Relaxed point defects in Si21Sr7N32 (Pm)

Each is one defect in a periodic cell, named by the atoms that it adds and removes. Nearby atoms may have rearranged, and its site needn't be the most stable one. Unless it was free, the lattice is the bulk crystal's, which may come from another functional.

One Si vacancy (N64Si41Sr14), relaxed in r2SCAN:
119
Lattice="0.0164 5.7008 -9.2984 0.0329 0 -18.5968 -13.6814 0 0.0004" pbc="T T T"
Sr -5.943 2.924 -23.17
N -9.758 4.261 -23.167
N -3.054 4.271 -23.153
N -0.592 4.306 -21.708
Si -2.26 4.259 -21.573
Si -9.067 4.27 -21.517
N -7.388 4.257 -21.541
N -9.699 2.844 -20.708
N -2.851 2.843 -20.73
Sr -6.232 2.497 -19.754
Sr -12.808 2.85 -19.829
Si -2.807 2.814 -18.98
Si -9.696 2.929 -18.945
N -10.542 1.447 -18.472
N -3.79 1.423 -18.505
N -10.765 4.253 -18.531
N -3.65 4.295 -18.486
N -1.247 2.794 -18.399
N -8.161 3.268 -18.359
N -6.101 4.38 -17.19
N -6.247 1.598 -17.072
N -13.009 1.443 -16.982
Si -7.226 2.98 -16.983
Si -11.326 1.418 -16.892
Si -4.592 1.436 -16.927
Si -0.337 2.822 -16.935
N -13.094 4.259 -16.911
Si -11.405 4.287 -16.894
Si -4.374 4.292 -16.901
N -10.701 0 -16.06
N -4.078 0 -16.053
N -10.794 2.863 -16.058
N -4.01 2.859 -16.047
Sr -7.67 0 -15.641
N -1.197 2.775 -15.461
N -7.965 3 -15.461
Sr -0.749 0 -15.156
Si -9.534 2.882 -14.863
Si -2.732 2.838 -14.847
Si -10.723 0 -14.295
Si -4.011 0 -14.28
Sr -12.758 2.85 -13.977
N -9.774 1.44 -13.869
N -3.071 1.43 -13.854
Sr -5.959 2.777 -13.871
N -9.874 4.277 -13.845
N -2.98 4.276 -13.839
N -12.302 0 -13.727
N -5.529 0 -13.59
N -7.432 4.302 -12.472
N -0.608 1.395 -12.409
Si -13.293 0 -12.314
Si -2.277 1.442 -12.275
N -0.529 4.29 -12.33
Si -6.548 0 -12.206
Si -9.083 1.431 -12.218
N -7.405 1.443 -12.242
Si -9.101 4.276 -12.244
Si -2.204 4.269 -12.24
N -9.733 0 -11.462
N -2.899 0 -11.463
N -9.715 2.857 -11.41
N -2.868 2.858 -11.432
N -12.523 0 -10.802
N -5.74 0 -10.491
Sr -12.825 2.851 -10.53
Sr -6.248 3.204 -10.456
Si -10.948 0 -10.221
Si -4.007 0 -10.171
Si -2.823 2.887 -9.681
Si -9.713 2.772 -9.646
Sr -0.838 0 -9.257
N -10.782 1.448 -9.233
N -3.667 1.406 -9.187
N -10.558 4.254 -9.174
N -3.806 4.278 -9.206
N -8.177 2.433 -9.06
N -1.263 2.906 -9.101
Si -6.533 0 -8.936
N -6.117 1.321 -7.891
N -6.263 4.103 -7.773
Si -7.243 2.721 -7.684
N -13.025 4.258 -7.683
N -13.11 1.442 -7.612
Si -11.421 1.414 -7.596
Si -4.39 1.408 -7.603
Si -0.354 2.879 -7.637
Si -11.342 4.283 -7.594
Si -4.609 4.265 -7.629
N -10.784 0 -6.776
N -3.813 0 -6.769
N -10.811 2.838 -6.76
N -4.027 2.842 -6.748
N -7.981 2.701 -6.163
N -1.214 2.925 -6.162
Sr -7.786 0 -5.806
Sr -0.78 0 -5.834
Si -9.551 2.819 -5.565
Si -2.748 2.863 -5.549
Si -10.819 0 -5.012
Si -3.94 0 -4.99
Sr -12.775 2.851 -4.679
N -5.539 0 -4.548
N -9.891 1.424 -4.547
N -2.997 1.425 -4.541
N -12.372 0 -4.436
N -7.449 1.399 -3.174
Si -6.47 0 -3.076
Si -13.247 0 -2.963
N -0.545 1.411 -3.031
Si -9.117 1.425 -2.946
Si -2.221 1.432 -2.941
N -9.66 0 -2.136
N -2.762 0 -2.089
N -5.577 0 -1.64
N -12.408 0 -1.471
Si -4.079 0 -0.952
Si -10.827 0 -0.877
Sr -0.796 0 -0.006
